Relaxed structures: Fm-3m SrF2(110) on I-42d SiO2(100)

3 cells of SrF2(110) on 2 of SiO2(100), with [1-1-2] along [001]; the film is strained by +3.2% and −2.3% in the plane and −0.2% along its normal. The learned potential PET-MAD placed the film on the substrate, for up to three pairs of terminations. DFT then relaxed up to 6 Å on each side of the interface, with the rest of the substrate held and the rest of the film rigid, and the same atoms of each slab alone.

The interface (54 F, 64 O, 32 Si and 27 Sr atoms), relaxed in r2SCAN+rVV10:
177
Lattice="0 7.2981 0 -9.7713 0 0 0 0 51.2" pbc="T T F"
O -5.684 0.757 6.888
O -0.798 0.757 6.888
O -8.704 2.741 7.563
O -3.818 2.741 7.563
Si -5.054 1.635 7.947
Si -0.168 1.635 7.947
Si -7.601 3.279 8.526
Si -2.716 3.279 8.526
O -6.146 2.753 8.676
O -1.26 2.753 8.676
O -9.229 1.015 9.324
O -4.343 1.015 9.324
O -7.909 4.591 9.346
O -3.023 4.591 9.346
O -6.028 6.358 10.003
O -1.142 6.358 10.003
Si -9.73 0.046 10.511
Si -4.845 0.046 10.511
Si -7.282 5.525 10.555
Si -2.396 5.525 10.555
O -8.48 6.47 11.046
O -3.594 6.47 11.046
O -6.803 4.554 11.744
O -1.917 4.554 11.744
O -5.414 0.913 11.751
O -0.528 0.913 11.751
O -8.55 2.737 12.45
O -3.664 2.737 12.45
Si -4.886 1.825 12.977
Si 0 1.825 12.977
Si -7.329 3.649 12.977
Si -2.443 3.649 12.977
O -6.107 2.737 13.504
O -1.221 2.737 13.504
O -9.244 0.912 14.198
O -4.359 0.912 14.198
O -7.856 4.561 14.198
O -2.97 4.561 14.198
O -6.107 6.386 14.893
O -1.221 6.386 14.893
Si -4.886 0 15.42
Si 0 0 15.42
Si -7.329 5.474 15.42
Si -2.443 5.474 15.42
O -8.55 6.386 15.947
O -3.664 6.386 15.947
O -5.413 0.912 16.641
O -0.527 0.912 16.641
O -6.801 4.561 16.641
O -1.916 4.561 16.641
O -8.55 2.737 17.335
O -3.664 2.737 17.335
Si -4.886 1.825 17.863
Si 0 1.825 17.863
Si -7.329 3.649 17.863
Si -2.443 3.649 17.863
O -6.107 2.737 18.39
O -1.221 2.737 18.39
O -9.244 0.912 19.084
O -4.359 0.912 19.084
O -7.856 4.561 19.084
O -2.97 4.561 19.084
O -6.107 6.386 19.778
O -1.221 6.386 19.778
Si -4.886 0 20.305
Si 0 0 20.305
Si -7.329 5.474 20.305
Si -2.443 5.474 20.305
O -8.547 6.397 20.825
O -3.665 6.379 20.845
O -1.827 4.512 21.434
O -5.438 0.905 21.515
O -0.503 0.944 21.523
O -6.894 4.587 21.602
O -3.667 2.75 22.07
O -8.565 2.745 22.446
Si -2.473 3.674 22.645
Si -4.849 1.843 22.683
Si -0.07 1.83 22.8
Si -7.308 3.669 22.876
O -6.046 2.738 23.271
O -1.308 2.75 23.278
O -3.07 4.742 23.685
O -4.221 0.939 23.875
O -9.47 0.844 24.028
O -7.698 4.474 24.23
O -6.061 6.442 24.493
O -1.135 6.043 24.864
Si -4.796 7.279 25.026
Si -2.53 5.215 25.146
Si -0.023 7.119 25.21
Si -7.113 5.504 25.353
O -3.631 6.364 25.666
O -8.41 6.493 25.755
O -2.465 4.021 26.145
F -5.379 0.929 26.183
F -0.537 0.706 26.46
O -6.499 5.091 26.747
Sr -1.098 2.916 27.892
Sr -7.293 0.177 27.988
Sr -4.115 4.891 27.959
F -8.487 2.277 28.137
F -1.589 5.292 28.205
F -3.38 2.625 28.36
F -5.12 6.99 28.516
F -8.239 6.176 29.806
F -1.555 1.256 29.939
Sr -7.544 3.657 30.002
F -5.153 3.851 29.985
Sr -4.145 1.219 30.07
F -6.653 1.353 30.075
F -0.196 3.798 30.096
F -3.324 6.152 30.22
Sr -0.947 6.167 30.224
F -6.776 4.949 32.048
F -5.024 0.04 32.127
Sr -7.449 0.073 32.074
F -8.264 2.49 32.063
F -3.431 2.502 32.062
Sr -0.961 2.499 32.073
Sr -4.264 4.917 32.069
F -0.121 0.103 32.154
F -1.759 4.889 32.159
F -6.695 1.288 34.123
Sr -4.228 1.277 34.122
F -1.762 1.269 34.122
Sr -7.485 3.71 34.122
F -5.019 3.701 34.122
F -0.18 3.72 34.123
F -8.276 6.134 34.122
Sr -0.971 6.143 34.122
F -3.438 6.153 34.123
Sr -7.485 0.061 36.16
F -5.019 0.052 36.16
F -0.18 0.071 36.161
F -8.276 2.485 36.16
F -3.438 2.504 36.161
Sr -0.971 2.494 36.16
F -6.695 4.937 36.161
Sr -4.228 4.926 36.16
F -1.762 4.918 36.16
F -6.695 1.288 38.198
Sr -4.228 1.277 38.198
F -1.762 1.269 38.198
Sr -7.485 3.71 38.198
F -5.019 3.701 38.198
F -0.18 3.72 38.198
F -8.276 6.134 38.198
Sr -0.971 6.143 38.198
F -3.438 6.153 38.198
Sr -7.486 0.062 40.214
F -5.014 0.055 40.249
F -8.272 2.487 40.249
Sr -0.972 2.495 40.214
Sr -4.229 4.927 40.214
F -1.757 4.92 40.249
F -0.183 0.07 40.25
F -3.44 2.502 40.25
F -6.697 4.935 40.25
F -6.689 1.287 42.244
F -1.765 1.266 42.247
F -5.022 3.699 42.247
F -0.175 3.72 42.244
F -8.279 6.132 42.247
F -3.432 6.153 42.244
Sr -4.228 1.276 42.34
Sr -7.485 3.709 42.34
Sr -0.971 6.142 42.34
Sr -7.484 0.06 44.152
Sr -0.97 2.493 44.152
Sr -4.227 4.926 44.152
F -0.14 0.164 44.292
F -8.312 2.391 44.285
F -3.397 2.597 44.292
F -1.798 4.824 44.285
F -6.654 5.03 44.292
F -5.055 7.256 44.285

The strained slab of Fm-3m SrF2(110) alone (54 F and 27 Sr atoms), relaxed in r2SCAN+rVV10:
81
Lattice="0 7.2981 0 -9.7713 0 0 0 0 30.24" pbc="T T F"
F -0.142 0.162 6.989
F -8.314 2.389 6.994
F -3.399 2.595 6.989
F -1.8 4.822 6.994
F -6.656 5.027 6.989
F -5.057 7.254 6.994
Sr -7.485 0.06 7.129
Sr -0.971 2.492 7.129
Sr -4.228 4.925 7.129
Sr -4.229 1.276 8.938
Sr -7.486 3.709 8.938
Sr -0.972 6.141 8.938
F -6.69 1.288 9.034
F -1.767 1.266 9.033
F -5.024 3.699 9.033
F -0.175 3.721 9.034
F -8.281 6.131 9.033
F -3.432 6.154 9.034
F -5.017 0.052 11.034
F -0.185 0.069 11.033
F -8.274 2.485 11.034
F -3.442 2.502 11.033
F -6.699 4.934 11.033
F -1.76 4.918 11.034
Sr -7.487 0.059 11.066
Sr -0.973 2.492 11.066
Sr -4.23 4.925 11.066
F -6.697 1.286 13.082
Sr -4.23 1.275 13.082
F -1.764 1.267 13.082
Sr -7.487 3.708 13.082
F -5.021 3.7 13.082
F -0.182 3.719 13.082
F -8.278 6.132 13.082
Sr -0.973 6.141 13.082
F -3.439 6.151 13.082
Sr -7.487 0.059 15.12
F -5.021 0.051 15.12
F -0.182 0.07 15.12
F -8.278 2.483 15.12
F -3.439 2.502 15.12
Sr -0.973 2.492 15.12
F -6.697 4.935 15.12
Sr -4.23 4.924 15.12
F -1.764 4.916 15.12
F -6.697 1.286 17.158
Sr -4.23 1.275 17.158
F -1.764 1.267 17.157
Sr -7.487 3.708 17.158
F -5.021 3.7 17.157
F -0.182 3.719 17.158
F -8.278 6.132 17.157
Sr -0.973 6.141 17.158
F -3.439 6.151 17.158
Sr -7.488 0.06 19.173
F -5.016 0.053 19.208
F -0.185 0.068 19.21
F -8.274 2.486 19.208
F -3.442 2.501 19.21
Sr -0.974 2.493 19.173
F -6.699 4.933 19.21
Sr -4.231 4.926 19.173
F -1.759 4.918 19.208
F -6.691 1.286 21.203
F -1.767 1.265 21.206
F -5.024 3.697 21.206
F -0.177 3.718 21.203
F -8.281 6.13 21.206
F -3.434 6.151 21.203
Sr -4.23 1.275 21.299
Sr -7.487 3.707 21.299
Sr -0.973 6.14 21.299
Sr -7.486 0.059 23.112
Sr -0.972 2.491 23.112
Sr -4.229 4.924 23.112
F -8.314 2.389 23.244
F -1.8 4.822 23.244
F -5.057 7.255 23.244
F -0.142 0.163 23.251
F -3.399 2.595 23.251
F -6.656 5.028 23.251
